Relaxed structures: Pm-3m Mg3NF3(100) on Pm-3m BaSnO3(100)

1 cell of Mg3NF3(100) on 1 of BaSnO3(100), with [001] along [010]; the film is strained by −1.4% and −1.4% in the plane and +0.9% along its normal. The learned potential PET-MAD placed the film on the substrate, for up to three pairs of terminations. DFT then relaxed up to 6 Å on each side of the interface, with the rest of the substrate held and the rest of the film rigid, and the same atoms of each slab alone.

The interface (5 Ba, 15 F, 15 Mg, 5 N, 15 O and 5 Sn atoms), relaxed in r2SCAN+rVV10:
60
Lattice="4.1233 0 0 0 4.1233 0 0 0 53.76" pbc="T T F"
O 2.059 2.06 7.042
Ba 0.001 4.122 7.166
O 0 2.06 9.103
Sn 2.061 2.059 9.081
O 2.062 4.122 9.103
O 2.061 2.062 11.152
Ba 4.121 4.12 11.181
O 2.062 0 13.215
O 0 2.062 13.215
Sn 2.062 2.062 13.215
Ba 0 0 15.277
O 2.062 2.062 15.277
O 2.062 0 17.338
O 0 2.062 17.338
Sn 2.062 2.062 17.338
Ba 0 0 19.4
O 2.062 2.062 19.4
O 2.062 0.001 21.463
O 0.001 2.062 21.463
Sn 2.062 2.062 21.455
Ba 0.002 0.001 23.549
O 2.062 2.063 23.511
Sn 2.063 2.064 25.545
O 2.063 0.002 25.588
O 0.001 2.064 25.588
Mg 2.063 0.002 27.665
Mg 0.002 2.064 27.665
N 2.063 2.064 27.699
F 0.002 0.002 27.833
F 2.063 0.003 29.805
F 0.002 2.065 29.805
Mg 2.064 2.064 29.817
F 0.003 0.003 31.925
Mg 2.064 0.003 31.922
Mg 0.003 2.065 31.922
N 2.064 2.065 31.923
F 2.065 0.004 34.038
F 0.003 2.066 34.038
Mg 2.065 2.066 34.038
F 0.003 0.004 36.148
Mg 2.065 0.004 36.148
Mg 0.003 2.066 36.148
N 2.065 2.066 36.148
F 2.065 0.004 38.259
F 0.003 2.066 38.259
Mg 2.065 2.066 38.259
F 0.003 0.004 40.369
Mg 2.065 0.004 40.369
Mg 0.003 2.066 40.369
N 2.065 2.066 40.369
F 2.061 0.003 42.479
F 0.001 2.064 42.479
Mg 2.063 2.064 42.48
F 0 0.002 44.574
Mg 2.06 0.002 44.612
Mg 0 2.063 44.612
N 2.061 2.063 44.585
F 2.059 0.002 46.723
Mg 2.061 2.062 46.653
F 4.122 2.062 46.722

The strained slab of Pm-3m Mg3NF3(100) alone (15 F, 15 Mg and 5 N atoms), relaxed in r2SCAN+rVV10:
35
Lattice="4.1233 0 0 0 4.1233 0 0 0 33.6" pbc="T T F"
F 0.004 0.006 7.171
Mg 2.066 0.006 7.404
Mg 0.004 2.068 7.403
N 2.066 2.068 7.441
F 2.066 0.007 9.537
F 0.005 2.068 9.537
Mg 2.067 2.068 9.545
F 0.006 0.007 11.657
Mg 2.067 0.007 11.662
Mg 0.006 2.069 11.662
N 2.067 2.069 11.66
F 2.069 0.008 13.777
F 0.007 2.07 13.777
Mg 2.069 2.07 13.777
F 0.007 0.008 15.888
Mg 2.069 0.008 15.888
Mg 0.007 2.07 15.888
N 2.069 2.07 15.888
F 2.069 0.008 17.998
F 0.007 2.07 17.998
Mg 2.069 2.07 17.998
F 0.007 0.008 20.109
Mg 2.069 0.008 20.109
Mg 0.007 2.07 20.109
N 2.069 2.07 20.109
F 2.065 0.007 22.219
F 0.005 2.069 22.219
Mg 2.067 2.069 22.22
F 0.004 0.006 24.313
N 2.065 2.068 24.324
Mg 2.064 0.006 24.351
Mg 0.004 2.067 24.351
Mg 2.065 2.066 26.392
F 2.064 0.006 26.462
F 0.003 2.067 26.461

The interface (5 Ba, 15 F, 15 Mg, 5 N, 15 O and 5 Sn atoms), relaxed in r2SCAN+rVV10:
60
Lattice="4.1233 0 0 0 4.1233 0 0 0 53.76" pbc="T T F"
Sn 2.06 2.06 6.991
O 4.122 2.059 6.973
O 2.064 4.122 6.973
O 2.062 2.061 9.017
Ba 4.122 4.12 8.964
O 0.001 2.061 11.073
Sn 2.062 2.06 11.079
O 2.064 4.122 11.074
Ba 0 0 13.134
O 2.062 2.062 13.134
O 2.062 0 15.195
O 0 2.062 15.195
Sn 2.062 2.062 15.195
Ba 0 0 17.257
O 2.062 2.062 17.257
O 2.062 0 19.319
O 0 2.062 19.319
Sn 2.062 2.062 19.319
Ba 0 0 21.367
O 2.062 2.062 21.377
O 2.063 0.001 23.433
O 0.001 2.062 23.433
Sn 2.063 2.062 23.444
Ba 0.001 0.001 25.424
O 2.063 2.062 25.48
F 2.064 0.001 27.488
F 0.002 2.063 27.488
Mg 2.064 2.063 27.452
F 0.003 0.002 29.573
Mg 2.064 0.002 29.589
Mg 0.003 2.063 29.589
N 2.064 2.063 29.588
F 2.065 0.002 31.705
F 0.003 2.063 31.705
Mg 2.065 2.063 31.704
F 0.003 0.002 33.822
Mg 2.065 0.002 33.822
Mg 0.003 2.064 33.822
N 2.065 2.064 33.822
F 2.065 0.002 35.932
F 0.003 2.064 35.932
Mg 2.065 2.064 35.932
F 0.003 0.002 38.043
Mg 2.065 0.002 38.043
Mg 0.003 2.064 38.043
N 2.065 2.064 38.043
F 2.065 0.002 40.153
F 0.003 2.064 40.153
Mg 2.065 2.064 40.153
Mg 2.062 0.001 42.271
F 4.122 0 42.255
Mg 0.002 2.062 42.271
N 2.063 2.063 42.263
F 2.059 0.001 44.38
F 0 2.062 44.38
Mg 2.061 2.062 44.387
N 2.058 2.061 46.487
Mg 4.121 2.062 46.542
Mg 2.059 4.123 46.539
F 4.122 0 46.786

The strained slab of Pm-3m Mg3NF3(100) alone (15 F, 15 Mg and 5 N atoms), relaxed in r2SCAN+rVV10:
35
Lattice="4.1233 0 0 0 4.1233 0 0 0 33.6" pbc="T T F"
F 2.067 0.005 7.119
F 0.008 2.066 7.119
Mg 2.07 2.066 7.22
F 0.008 0.005 9.277
Mg 2.07 0.005 9.255
Mg 0.008 2.067 9.255
N 2.07 2.067 9.273
F 2.07 0.006 11.377
F 0.009 2.067 11.377
Mg 2.071 2.067 11.383
F 0.01 0.006 13.494
Mg 2.071 0.006 13.494
Mg 0.01 2.068 13.494
N 2.071 2.068 13.494
F 2.071 0.006 15.605
F 0.01 2.068 15.605
Mg 2.071 2.068 15.605
F 0.01 0.006 17.715
Mg 2.071 0.006 17.715
Mg 0.01 2.068 17.715
N 2.071 2.068 17.715
F 2.071 0.006 19.826
F 0.01 2.068 19.826
Mg 2.071 2.068 19.826
F 0.006 0.004 21.927
Mg 2.069 0.005 21.943
Mg 0.009 2.066 21.943
N 2.07 2.067 21.935
F 2.066 0.005 24.052
F 0.006 2.066 24.053
Mg 2.068 2.066 24.06
Mg 2.066 0.003 26.211
Mg 0.004 2.066 26.214
N 2.065 2.065 26.16
F 0.006 0.004 26.459
